Relaxed structures from a DFT study of these cases:
- pentakis(dimethylamido)tantalum adsorbed on a full inhibitor layer of acetylacetone (enol) (bound by Hacac → C5H7O2* + ½ H2; 2.5 per nm²) on bare Ru(0001)
- the reaction [C5H6O2]H* + Ta(NMe2)5 → [C5H6O2]Ta(NMe2)4* + HNMe2 (Ta(NMe2)5 = pentakis(dimethylamido)tantalum) at a full inhibitor layer of acetylacetone (enol) (bound by Hacac → C5H7O2* + ½ H2; 2.5 per nm²) on bare Ru(0001)
- the reaction Ta(NMe2)5 → C10H29N5Ta* + H* (by C-H scission; Ta(NMe2)5 = pentakis(dimethylamido)tantalum) at a full inhibitor layer of acetylacetone (enol) (bound by Hacac → C5H7O2* + ½ H2; 2.5 per nm²) on bare Ru(0001)
- the reaction Ta(NMe2)5 → Ta(NMe2)4* + NMe2* (Ta(NMe2)5 = pentakis(dimethylamido)tantalum) at a full inhibitor layer of acetylacetone (enol) (bound by Hacac → C5H7O2* + ½ H2; 2.5 per nm²) on bare Ru(0001)
- pentakis(dimethylamido)tantalum adsorbed on a full inhibitor layer of acetylacetone (enol) (bound by Hacac → C5H7O2* + ½ H2; 2.5 per nm²), less one molecule per cell, on bare Ru(0001)
- the reaction [C5H6O2]H* + Ta(NMe2)5 → [C5H6O2]Ta(NMe2)4* + HNMe2 (Ta(NMe2)5 = pentakis(dimethylamido)tantalum) at a full inhibitor layer of acetylacetone (enol) (bound by Hacac → C5H7O2* + ½ H2; 2.5 per nm²), less one molecule per cell, on bare Ru(0001)
- the reaction Ta(NMe2)5 → C10H29N5Ta* + H* (by C-H scission; Ta(NMe2)5 = pentakis(dimethylamido)tantalum) at a full inhibitor layer of acetylacetone (enol) (bound by Hacac → C5H7O2* + ½ H2; 2.5 per nm²), less one molecule per cell, on bare Ru(0001)
- the reaction Ta(NMe2)5 → Ta(NMe2)4* + NMe2* (Ta(NMe2)5 = pentakis(dimethylamido)tantalum) at a full inhibitor layer of acetylacetone (enol) (bound by Hacac → C5H7O2* + ½ H2; 2.5 per nm²), less one molecule per cell, on bare Ru(0001)

They can include metastable forms and reference structures, such as a clean host or a free molecule. Learned potentials proposed many of the starting structures, and made any amorphous part.

A slab (C30H58N5O8Ru100Ta), relaxed in r2SCAN+rVV10 with the first 50 atoms held:
202
Lattice="13.485 0 0 -6.7425 11.6784 0 0 0 30" pbc="T T F"
Ru 0 1.557 6
Ru 2.697 1.557 6
Ru 5.394 1.557 6
Ru 8.091 1.557 6
Ru 10.788 1.557 6
Ru -1.349 3.893 6
Ru 1.348 3.893 6
Ru 4.045 3.893 6
Ru 6.742 3.893 6
Ru 9.439 3.893 6
Ru -2.697 6.229 6
Ru 0 6.229 6
Ru 2.697 6.229 6
Ru 5.394 6.229 6
Ru 8.091 6.229 6
Ru -4.046 8.564 6
Ru -1.349 8.564 6
Ru 1.348 8.564 6
Ru 4.045 8.564 6
Ru 6.742 8.564 6
Ru -5.394 10.9 6
Ru -2.697 10.9 6
Ru 0 10.9 6
Ru 2.697 10.9 6
Ru 5.394 10.9 6
Ru 1.348 0.779 8.126
Ru 4.045 0.779 8.126
Ru 6.742 0.779 8.126
Ru 9.439 0.779 8.126
Ru 12.136 0.779 8.126
Ru 0 3.114 8.126
Ru 2.697 3.114 8.126
Ru 5.394 3.114 8.126
Ru 8.091 3.114 8.126
Ru 10.788 3.114 8.126
Ru -1.349 5.45 8.126
Ru 1.348 5.45 8.126
Ru 4.045 5.45 8.126
Ru 6.742 5.45 8.126
Ru 9.439 5.45 8.126
Ru -2.697 7.786 8.126
Ru 0 7.786 8.126
Ru 2.697 7.786 8.126
Ru 5.394 7.786 8.126
Ru 8.091 7.786 8.126
Ru -4.046 10.121 8.126
Ru -1.349 10.121 8.126
Ru 1.348 10.121 8.126
Ru 4.045 10.121 8.126
Ru 6.742 10.121 8.126
Ru 2.682 1.556 10.238
Ru 5.399 1.561 10.237
Ru 1.358 3.893 10.244
Ru 2.711 6.221 10.245
Ru 5.397 6.226 10.241
Ru 1.352 8.573 10.247
Ru -2.699 10.889 10.242
Ru 0.013 10.91 10.237
Ru 2.714 10.904 10.227
Ru 0 1.553 10.25
Ru 8.103 1.552 10.258
Ru 10.787 1.551 10.253
Ru -1.342 3.892 10.252
Ru 4.032 3.899 10.251
Ru 6.749 3.898 10.256
Ru 9.442 3.899 10.256
Ru -2.707 6.228 10.252
Ru 0.011 6.218 10.258
Ru 8.093 6.241 10.262
Ru -4.052 8.553 10.258
Ru -1.349 8.566 10.251
Ru 4.042 8.557 10.271
Ru 6.744 8.563 10.28
Ru -5.403 10.902 10.26
Ru 5.381 10.901 10.252
Ru 5.413 3.123 12.25
Ru 1.31 0.781 12.328
Ru 4.04 0.789 12.272
Ru 6.705 0.783 12.28
Ru 12.141 0.769 12.282
Ru 2.732 3.041 12.335
Ru -0.008 3.102 12.273
Ru 8.092 3.118 12.314
Ru 10.847 3.104 12.28
Ru -1.327 5.433 12.272
Ru 6.75 5.43 12.28
Ru -2.651 7.78 12.3
Ru -0.007 7.781 12.254
Ru 2.67 7.81 12.302
Ru 5.373 7.777 12.325
Ru -4.028 10.119 12.288
Ru -1.347 10.132 12.261
Ru 1.305 10.106 12.317
Ru 4.063 10.133 12.288
Ru 6.681 10.138 12.306
Ru 9.48 5.427 12.354
Ru 1.312 5.452 12.352
Ru 8.067 7.818 12.425
Ru 9.491 0.81 12.462
Ru 4.097 5.39 12.454
H 4.003 0.849 14.132
C 3.567 1.928 14.175
O 6.754 0.677 14.378
C 9.372 1.758 14.449
C 4.819 5.881 14.447
C 2.319 6.268 14.444
O 2.54 7.584 14.404
O -2.763 7.741 14.418
C 8.194 9.021 14.447
O -4.136 9.809 14.448
H 6.652 10.588 14.443
C 1.027 11.494 14.438
O 1.431 0.947 14.456
O 8.271 2.658 14.488
C 3.479 5.405 14.535
C 9.791 5.551 14.521
C 0.998 5.742 14.517
C -3.852 6.97 14.469
O 5.039 7.286 14.522
H -3.379 9.122 14.539
C 0.773 10.092 14.451
C 9.106 0.359 14.56
H 7.472 2.032 14.56
H 11.022 3.183 14.596
H 6.883 5.16 14.577
C 8.342 7.615 14.581
H 4.097 7.66 14.593
H 4.316 2.502 14.726
H -0.258 9.826 14.698
H -2.697 5.256 14.842
H 0.217 6.455 14.773
C 2.321 1.791 14.89
H 3.311 4.413 14.928
H 1.516 9.439 14.897
H 0.882 4.759 14.966
H 8.996 4.976 14.988
H 7.525 7.069 15.029
H 3.128 11.398 14.986
C 10.569 2.335 15.133
C 5.924 5.118 15.117
C 7.033 9.742 15.054
H 11.341 1.577 15.243
H 5.667 4.061 15.196
H 6.213 9.058 15.252
H 0.288 1.113 15.535
H -2.096 10.721 15.621
H 7.373 10.212 15.985
C 2.058 2.496 16.105
H 10.279 2.705 16.126
H 6.097 5.518 16.125
O -0.069 1.522 16.384
H 5.351 0.394 16.496
H 2.818 3.146 16.515
H -0.56 8.168 16.511
H 3.468 10.095 16.557
C -2.054 11.217 16.603
H 6.732 2.13 16.779
C 0.884 2.351 16.792
H 0.882 7.182 16.804
H -3.075 11.572 16.814
H 8.227 1.191 16.916
H -2.741 8.699 16.868
H 2.316 8.83 16.998
C -0.023 7.599 17.27
C 2.938 9.626 17.401
C 7.461 1.709 17.49
H -0.648 6.74 17.563
N -1.591 10.314 17.639
H 10.293 0.474 17.735
H -0.321 3.733 17.844
C -2.567 9.25 17.804
H 7.927 2.567 18.002
C 0.547 3.095 18.032
H 3.716 9.176 18.038
H -3.534 9.673 18.114
N 2.157 10.6 18.142
N 6.822 0.81 18.42
H 4.971 1.843 18.352
H 1.376 3.716 18.363
N 0.318 8.427 18.404
H -2.245 8.532 18.557
Ta 0.178 10.451 18.633
C 3.048 11.659 18.583
H 0.266 2.399 18.826
H 2.034 7.261 18.845
H 9.256 0.742 19.148
C 5.725 1.5 19.079
H 3.843 11.247 19.223
C 1.129 7.656 19.332
H 6.089 2.39 19.614
H 0.566 6.79 19.714
H 5.224 0.849 19.796
H 1.441 8.265 20.181
H -1.428 8.809 20.6
N -0.083 10.42 20.597
H 7.953 0.353 20.968
C -0.969 9.511 21.295
C 0.589 11.32 21.512
H -1.77 10.058 21.812
H 6.604 0.212 22.107
H -0.423 8.932 22.053
H 1.228 10.767 22.215

A slab (C30H58N5O8Ru100Ta), relaxed in r2SCAN+rVV10 with the first 50 atoms held:
202
Lattice="13.485 0 0 -6.7425 11.6784 0 0 0 30" pbc="T T F"
Ru 0 1.557 6
Ru 2.697 1.557 6
Ru 5.394 1.557 6
Ru 8.091 1.557 6
Ru 10.788 1.557 6
Ru -1.349 3.893 6
Ru 1.348 3.893 6
Ru 4.045 3.893 6
Ru 6.742 3.893 6
Ru 9.439 3.893 6
Ru -2.697 6.229 6
Ru 0 6.229 6
Ru 2.697 6.229 6
Ru 5.394 6.229 6
Ru 8.091 6.229 6
Ru -4.046 8.564 6
Ru -1.349 8.564 6
Ru 1.348 8.564 6
Ru 4.045 8.564 6
Ru 6.742 8.564 6
Ru -5.394 10.9 6
Ru -2.697 10.9 6
Ru 0 10.9 6
Ru 2.697 10.9 6
Ru 5.394 10.9 6
Ru 1.348 0.779 8.126
Ru 4.045 0.779 8.126
Ru 6.742 0.779 8.126
Ru 9.439 0.779 8.126
Ru 12.136 0.779 8.126
Ru 0 3.114 8.126
Ru 2.697 3.114 8.126
Ru 5.394 3.114 8.126
Ru 8.091 3.114 8.126
Ru 10.788 3.114 8.126
Ru -1.349 5.45 8.126
Ru 1.348 5.45 8.126
Ru 4.045 5.45 8.126
Ru 6.742 5.45 8.126
Ru 9.439 5.45 8.126
Ru -2.697 7.786 8.126
Ru 0 7.786 8.126
Ru 2.697 7.786 8.126
Ru 5.394 7.786 8.126
Ru 8.091 7.786 8.126
Ru -4.046 10.121 8.126
Ru -1.349 10.121 8.126
Ru 1.348 10.121 8.126
Ru 4.045 10.121 8.126
Ru 6.742 10.121 8.126
Ru -0.001 1.553 10.248
Ru 2.682 1.556 10.237
Ru 5.4 1.56 10.239
Ru 1.358 3.893 10.242
Ru 2.711 6.221 10.245
Ru 5.397 6.226 10.24
Ru 1.352 8.573 10.249
Ru -2.698 10.889 10.241
Ru 0.012 10.91 10.24
Ru 2.712 10.904 10.228
Ru 8.1 1.553 10.258
Ru 10.787 1.551 10.252
Ru -1.342 3.893 10.251
Ru 4.033 3.898 10.251
Ru 6.748 3.898 10.255
Ru 9.442 3.899 10.258
Ru -2.707 6.227 10.252
Ru 0.011 6.219 10.258
Ru 8.094 6.24 10.262
Ru -4.051 8.553 10.256
Ru -1.348 8.567 10.25
Ru 4.042 8.557 10.271
Ru 6.743 8.563 10.28
Ru -5.403 10.901 10.258
Ru 5.382 10.901 10.251
Ru 5.414 3.123 12.25
Ru 1.31 0.78 12.325
Ru 4.039 0.789 12.274
Ru 6.704 0.781 12.289
Ru 12.143 0.766 12.279
Ru 2.729 3.042 12.333
Ru -0.005 3.102 12.271
Ru 8.087 3.12 12.315
Ru 10.847 3.104 12.283
Ru -1.325 5.436 12.272
Ru 1.315 5.448 12.348
Ru 6.75 5.43 12.279
Ru -2.651 7.782 12.3
Ru -0.008 7.783 12.255
Ru 2.67 7.807 12.305
Ru 5.371 7.775 12.325
Ru -4.026 10.12 12.286
Ru -1.349 10.13 12.26
Ru 1.308 10.105 12.322
Ru 4.062 10.131 12.287
Ru 6.681 10.137 12.308
Ru 9.487 0.809 12.448
Ru 9.479 5.43 12.354
Ru 8.067 7.815 12.419
Ru 4.099 5.387 12.456
H 3.996 0.857 14.128
C 3.556 1.936 14.171
O 6.775 0.668 14.398
O 1.428 0.936 14.449
C 9.382 1.781 14.434
C 4.83 5.878 14.447
C 2.327 6.25 14.447
O 2.537 7.567 14.407
O -2.775 7.747 14.416
C 8.193 9.034 14.442
O -4.134 9.818 14.446
H 6.632 10.589 14.417
C 1.063 11.499 14.447
O 8.271 2.663 14.495
H 11.055 3.204 14.483
C 3.493 5.395 14.538
C 9.78 5.559 14.523
C 1.014 5.707 14.517
C -3.865 6.977 14.467
O 5.041 7.285 14.522
H -3.379 9.127 14.539
C 0.834 10.095 14.472
C 9.138 0.38 14.552
H 7.48 2.026 14.568
H 6.897 5.164 14.582
C 8.333 7.627 14.576
H 4.098 7.653 14.594
H 4.302 2.51 14.725
H -0.184 9.803 14.735
H -2.708 5.266 14.847
H 0.223 6.406 14.77
C 2.31 1.787 14.887
H 3.331 4.403 14.932
H 1.602 9.463 14.905
H 0.912 4.719 14.958
H 8.985 4.984 14.989
H 7.511 7.086 15.022
C 7.028 9.756 15.039
H 3.172 11.427 14.967
C 10.594 2.385 15.066
C 5.936 5.119 15.121
H 11.362 1.63 15.213
H 5.682 4.062 15.202
H 6.216 9.067 15.253
H 0.292 1.072 15.529
H -1.951 11.234 15.669
H 10.324 2.826 16.034
H 7.365 10.248 15.959
C 2.034 2.487 16.101
H 6.105 5.523 16.128
H -1.113 7.556 16.182
O -0.071 1.464 16.385
H 0.612 7.867 16.448
H 3.336 9.443 16.447
H -1.894 9.614 16.382
H 2.783 3.147 16.515
C -2.112 10.659 16.593
H 7.331 1.171 16.842
C 0.866 2.312 16.793
H -3.18 10.749 16.842
C -0.309 7.552 16.935
H 5.096 1.489 17.069
H 9.039 1.43 17.237
H 2.938 10.985 17.23
H -0.187 6.504 17.257
H 2.627 7.387 17.404
C 3.137 9.933 17.416
C 8.026 1.357 17.66
N -1.284 11.164 17.674
H -0.394 3.607 17.896
H -2.715 8.095 17.876
C 5.034 0.845 17.962
C 0.525 3.032 18.045
N -0.624 8.417 18.048
H 4.064 9.851 18.004
H 7.8 2.345 18.094
N 2.025 9.302 18.101
H 3.981 0.851 18.279
H 1.322 3.708 18.346
C 2.37 7.911 18.339
N 7.951 0.307 18.648
C -1.905 8.035 18.618
Ta 0.245 10.18 18.597
H 5.639 1.294 18.747
H 0.327 2.317 18.847
H 1.548 7.374 18.811
H -1.875 6.994 18.975
H 3.252 7.847 18.994
H 9.974 0.546 19.245
H -2.168 8.679 19.458
C 8.959 0.531 19.671
H 8.803 1.502 20.164
H 2.183 11.429 20.432
N -0.103 10.03 20.538
H 5.82 0.274 20.718
H 0.646 8.077 20.708
C 0.218 8.862 21.331
C -0.707 11.079 21.332
H -0.68 8.457 21.819
H -1.648 10.738 21.788
H 0.942 9.106 22.122
H -0.039 11.392 22.147

A slab (C30H58N5O8Ru100Ta), relaxed in r2SCAN+rVV10 with the first 50 atoms held:
202
Lattice="13.485 0 0 -6.7425 11.6784 0 0 0 30" pbc="T T F"
Ru 0 1.557 6
Ru 2.697 1.557 6
Ru 5.394 1.557 6
Ru 8.091 1.557 6
Ru 10.788 1.557 6
Ru -1.349 3.893 6
Ru 1.348 3.893 6
Ru 4.045 3.893 6
Ru 6.742 3.893 6
Ru 9.439 3.893 6
Ru -2.697 6.229 6
Ru 0 6.229 6
Ru 2.697 6.229 6
Ru 5.394 6.229 6
Ru 8.091 6.229 6
Ru -4.046 8.564 6
Ru -1.349 8.564 6
Ru 1.348 8.564 6
Ru 4.045 8.564 6
Ru 6.742 8.564 6
Ru -5.394 10.9 6
Ru -2.697 10.9 6
Ru 0 10.9 6
Ru 2.697 10.9 6
Ru 5.394 10.9 6
Ru 1.348 0.779 8.126
Ru 4.045 0.779 8.126
Ru 6.742 0.779 8.126
Ru 9.439 0.779 8.126
Ru 12.136 0.779 8.126
Ru 0 3.114 8.126
Ru 2.697 3.114 8.126
Ru 5.394 3.114 8.126
Ru 8.091 3.114 8.126
Ru 10.788 3.114 8.126
Ru -1.349 5.45 8.126
Ru 1.348 5.45 8.126
Ru 4.045 5.45 8.126
Ru 6.742 5.45 8.126
Ru 9.439 5.45 8.126
Ru -2.697 7.786 8.126
Ru 0 7.786 8.126
Ru 2.697 7.786 8.126
Ru 5.394 7.786 8.126
Ru 8.091 7.786 8.126
Ru -4.046 10.121 8.126
Ru -1.349 10.121 8.126
Ru 1.348 10.121 8.126
Ru 4.045 10.121 8.126
Ru 6.742 10.121 8.126
Ru -0.001 1.551 10.245
Ru 2.682 1.553 10.234
Ru 5.402 1.557 10.239
Ru -1.341 3.886 10.233
Ru 1.357 3.892 10.242
Ru 4.035 3.896 10.246
Ru 2.713 6.223 10.246
Ru 5.396 6.228 10.236
Ru 1.361 8.573 10.237
Ru -2.699 10.886 10.237
Ru 0.01 10.907 10.244
Ru 2.709 10.906 10.232
Ru 5.377 10.901 10.249
Ru 8.099 1.552 10.26
Ru 10.786 1.555 10.254
Ru 6.748 3.896 10.253
Ru 9.446 3.903 10.258
Ru -2.704 6.228 10.258
Ru 0.013 6.219 10.259
Ru 8.097 6.242 10.264
Ru -4.052 8.555 10.256
Ru -1.348 8.563 10.259
Ru 4.037 8.558 10.27
Ru 6.739 8.567 10.279
Ru -5.405 10.902 10.258
Ru 5.416 3.116 12.246
Ru 1.31 0.789 12.325
Ru 4.043 0.781 12.272
Ru 6.71 0.781 12.297
Ru 12.144 0.773 12.276
Ru 2.73 3.041 12.327
Ru -0.01 3.105 12.269
Ru 8.09 3.125 12.311
Ru 10.847 3.121 12.281
Ru -1.32 5.437 12.282
Ru 6.749 5.43 12.273
Ru -2.668 7.802 12.333
Ru -0.011 7.785 12.269
Ru 2.66 7.796 12.323
Ru 5.359 7.778 12.32
Ru -4.034 10.126 12.286
Ru -1.358 10.132 12.264
Ru 1.31 10.099 12.329
Ru 4.053 10.123 12.286
Ru 6.678 10.141 12.315
Ru 1.335 5.419 12.351
Ru 9.462 5.439 12.365
Ru 8.048 7.811 12.401
Ru 9.496 0.821 12.458
Ru 4.106 5.383 12.454
H -1.126 6.904 13.353
H 3.988 0.806 14.089
C 3.575 1.906 14.159
O 6.83 0.693 14.421
C 9.43 1.833 14.424
C 4.884 5.866 14.432
O 2.485 7.45 14.449
C 8.068 9.108 14.414
O -4.245 9.863 14.446
H 6.506 10.675 14.389
O 1.421 0.966 14.461
O 8.302 2.696 14.503
H 11.06 3.301 14.517
H 6.967 5.177 14.528
C 3.575 5.328 14.543
C 2.366 6.115 14.464
C -4.021 7.041 14.508
O 5.033 7.279 14.542
O -2.942 7.827 14.506
C 0.919 10.134 14.489
C 1.135 11.54 14.456
C 9.201 0.429 14.567
H 7.52 2.043 14.564
C 1.122 5.443 14.551
C 9.649 5.622 14.553
H 4.076 7.603 14.593
C 8.181 7.694 14.567
H -3.508 9.119 14.551
H 4.346 2.452 14.709
H -0.099 9.838 14.734
H 0.244 6.01 14.808
C 2.347 1.77 14.897
H 3.467 4.325 14.928
H 1.145 4.428 14.934
H -2.839 5.34 14.882
H 1.7 9.508 14.906
H 8.863 5.026 15.005
H 7.335 7.174 14.986
C 6.908 9.842 15.011
H 3.244 11.482 14.978
C 10.629 2.451 15.075
C 6.017 5.124 15.082
H 11.42 1.714 15.194
H 5.773 4.064 15.159
H 6.093 9.159 15.236
H 0.323 1.108 15.575
H 4.921 0.021 15.704
H -1.176 7.026 15.745
H 0.466 7.927 15.821
H -1.984 9.961 15.926
H 7.261 10.339 15.922
H 10.345 2.849 16.06
H 6.203 5.524 16.089
C 2.135 2.426 16.154
C -0.509 7.719 16.249
H 3.221 8.834 16.349
C -2.137 10.924 16.41
O -0.001 1.474 16.462
H 2.912 3.065 16.553
H -3.21 11.052 16.597
H 7.199 1.086 16.869
C 0.985 2.27 16.872
H 8.927 1.334 17.124
H 3.037 10.424 17.111
H 2.012 6.922 17.196
H -2.712 7.264 17.187
N -0.888 8.328 17.32
C 3.076 9.354 17.303
C 7.97 1.174 17.634
N -1.376 11.024 17.644
H 5.053 1.441 17.689
C -2.21 7.978 17.842
H -2.82 8.878 17.93
H 3.951 9.137 17.933
H -0.173 3.609 18.032
N 1.856 8.904 17.963
C 1.915 7.46 18.149
H 7.77 2.07 18.241
C 0.703 2.965 18.154
C 4.974 0.564 18.345
Ta 0.2 9.988 18.342
H 1.55 3.574 18.467
N 1.281 11.661 18.459
H 3.925 0.495 18.664
H 1.027 7.088 18.663
H 2.793 7.204 18.758
H -2.095 7.549 18.841
H 10.069 0.264 18.922
H 0.463 2.242 18.937
H 5.597 0.736 19.226
C 9.108 0.081 19.422
H 2.461 10.842 20.005
H 8.934 0.915 20.117
N -0.209 9.486 20.205
H -2.149 10.302 20.191
H 1.644 8.576 20.605
C -1.44 9.853 20.885
C 0.724 8.848 21.119
H -1.911 8.966 21.328
H 0.281 7.94 21.549
H -1.246 10.566 21.698
H 0.975 9.519 21.951

A slab (C30H58N5O8Ru100Ta), relaxed in r2SCAN+rVV10 with the first 50 atoms held:
202
Lattice="13.485 0 0 -6.7425 11.6784 0 0 0 30" pbc="T T F"
Ru 0 1.557 6
Ru 2.697 1.557 6
Ru 5.394 1.557 6
Ru 8.091 1.557 6
Ru 10.788 1.557 6
Ru -1.349 3.893 6
Ru 1.348 3.893 6
Ru 4.045 3.893 6
Ru 6.742 3.893 6
Ru 9.439 3.893 6
Ru -2.697 6.229 6
Ru 0 6.229 6
Ru 2.697 6.229 6
Ru 5.394 6.229 6
Ru 8.091 6.229 6
Ru -4.046 8.564 6
Ru -1.349 8.564 6
Ru 1.348 8.564 6
Ru 4.045 8.564 6
Ru 6.742 8.564 6
Ru -5.394 10.9 6
Ru -2.697 10.9 6
Ru 0 10.9 6
Ru 2.697 10.9 6
Ru 5.394 10.9 6
Ru 1.348 0.779 8.126
Ru 4.045 0.779 8.126
Ru 6.742 0.779 8.126
Ru 9.439 0.779 8.126
Ru 12.136 0.779 8.126
Ru 0 3.114 8.126
Ru 2.697 3.114 8.126
Ru 5.394 3.114 8.126
Ru 8.091 3.114 8.126
Ru 10.788 3.114 8.126
Ru -1.349 5.45 8.126
Ru 1.348 5.45 8.126
Ru 4.045 5.45 8.126
Ru 6.742 5.45 8.126
Ru 9.439 5.45 8.126
Ru -2.697 7.786 8.126
Ru 0 7.786 8.126
Ru 2.697 7.786 8.126
Ru 5.394 7.786 8.126
Ru 8.091 7.786 8.126
Ru -4.046 10.121 8.126
Ru -1.349 10.121 8.126
Ru 1.348 10.121 8.126
Ru 4.045 10.121 8.126
Ru 6.742 10.121 8.126
Ru -0.001 1.551 10.245
Ru 2.682 1.554 10.234
Ru 5.402 1.557 10.24
Ru -1.341 3.885 10.232
Ru 1.357 3.891 10.242
Ru 4.035 3.896 10.246
Ru 2.713 6.224 10.246
Ru 5.397 6.228 10.236
Ru 1.361 8.573 10.237
Ru -2.7 10.886 10.238
Ru 0.009 10.907 10.244
Ru 2.708 10.907 10.233
Ru 5.377 10.901 10.249
Ru 8.099 1.552 10.26
Ru 10.786 1.555 10.254
Ru 6.747 3.897 10.253
Ru 9.446 3.904 10.258
Ru -2.704 6.228 10.259
Ru 0.012 6.22 10.258
Ru 8.096 6.242 10.264
Ru -4.052 8.555 10.256
Ru -1.348 8.563 10.259
Ru 4.037 8.558 10.27
Ru 6.739 8.567 10.278
Ru -5.405 10.902 10.257
Ru 5.416 3.116 12.246
Ru 1.309 0.786 12.325
Ru 4.044 0.781 12.273
Ru 6.71 0.781 12.298
Ru 12.145 0.771 12.275
Ru 2.729 3.04 12.327
Ru -0.01 3.104 12.268
Ru 8.089 3.127 12.311
Ru 10.847 3.121 12.282
Ru -1.32 5.437 12.282
Ru 1.335 5.416 12.348
Ru 6.75 5.431 12.273
Ru -2.67 7.803 12.334
Ru -0.011 7.785 12.269
Ru 2.659 7.795 12.323
Ru 5.36 7.779 12.32
Ru -4.036 10.127 12.287
Ru -1.358 10.132 12.264
Ru 1.31 10.1 12.33
Ru 4.054 10.124 12.286
Ru 6.677 10.141 12.31
Ru 9.463 5.44 12.364
Ru 8.046 7.816 12.408
Ru 9.496 0.821 12.456
Ru 4.105 5.383 12.451
H -1.124 6.903 13.354
H 3.986 0.804 14.095
C 3.571 1.901 14.166
O 6.834 0.695 14.424
C 9.434 1.839 14.421
C 4.882 5.865 14.43
O 2.476 7.442 14.446
C 8.067 9.105 14.423
H 6.523 10.681 14.426
O 1.419 0.957 14.46
O 8.303 2.7 14.502
H 11.064 3.309 14.508
H 6.966 5.176 14.535
C 3.575 5.323 14.54
C 1.123 5.426 14.548
C 2.363 6.106 14.462
C -4.018 7.04 14.509
O 5.029 7.278 14.541
O -2.94 7.827 14.507
O -4.248 9.864 14.451
C 0.928 10.139 14.493
C 1.141 11.545 14.457
C 9.207 0.435 14.565
H 7.523 2.045 14.565
C 9.652 5.621 14.552
H 4.073 7.6 14.592
C 8.183 7.691 14.573
H -3.51 9.124 14.555
H 4.341 2.449 14.717
H -0.088 9.84 14.739
H 0.24 5.982 14.805
C 2.343 1.762 14.901
H 3.47 4.32 14.923
H 1.154 4.41 14.928
H -2.834 5.34 14.879
H 1.713 9.514 14.906
H 8.867 5.024 15.005
H 7.338 7.168 14.991
C 6.908 9.834 15.032
H 3.252 11.49 14.977
C 10.633 2.46 15.069
C 6.014 5.125 15.085
H 11.424 1.724 15.19
H 5.77 4.065 15.165
H 6.087 9.152 15.233
H 0.324 1.082 15.573
H -1.159 7.016 15.712
H -1.808 11.677 15.723
H 0.484 7.916 15.771
H -1.954 9.934 15.925
H 7.258 10.3 15.963
H 10.349 2.862 16.052
H 6.195 5.531 16.09
C 2.122 2.418 16.157
C -0.482 7.7 16.215
H 3.264 8.817 16.306
C -2.106 10.889 16.423
O -0.006 1.444 16.459
H 2.89 3.064 16.558
H -3.178 11.006 16.627
H 7.239 1.062 16.891
C 0.97 2.251 16.871
H 8.97 1.305 17.13
H 2.041 6.892 17.136
H 3.081 10.398 17.088
H -2.651 7.198 17.205
N -0.84 8.288 17.304
C 3.124 9.326 17.267
C 8.017 1.141 17.648
N -1.33 10.978 17.648
H 5.094 1.394 17.727
C -2.15 7.925 17.846
H -2.77 8.819 17.933
N 1.911 8.865 17.931
H 4.004 9.104 17.888
H -0.212 3.574 18.028
C 1.972 7.418 18.098
C 0.675 2.945 18.151
H 7.826 2.028 18.269
Ta 0.258 9.945 18.326
C 5.022 0.507 18.37
H 1.511 3.568 18.464
N 1.336 11.619 18.46
H 1.098 7.042 18.632
H 3.975 0.429 18.694
H 2.867 7.154 18.679
H -2.016 7.508 18.847
H 10.125 0.222 18.919
H 0.446 2.218 18.935
H 5.648 0.668 19.249
C 9.166 0.033 19.42
H 2.522 10.789 19.995
H 8.992 0.86 20.123
N -0.132 9.418 20.185
H -2.083 10.21 20.19
H 1.731 8.521 20.568
C -1.359 9.777 20.878
C 0.815 8.79 21.092
H -1.812 8.888 21.336
H 0.383 7.882 21.531
H -1.164 10.5 21.682
H 1.073 9.466 21.918
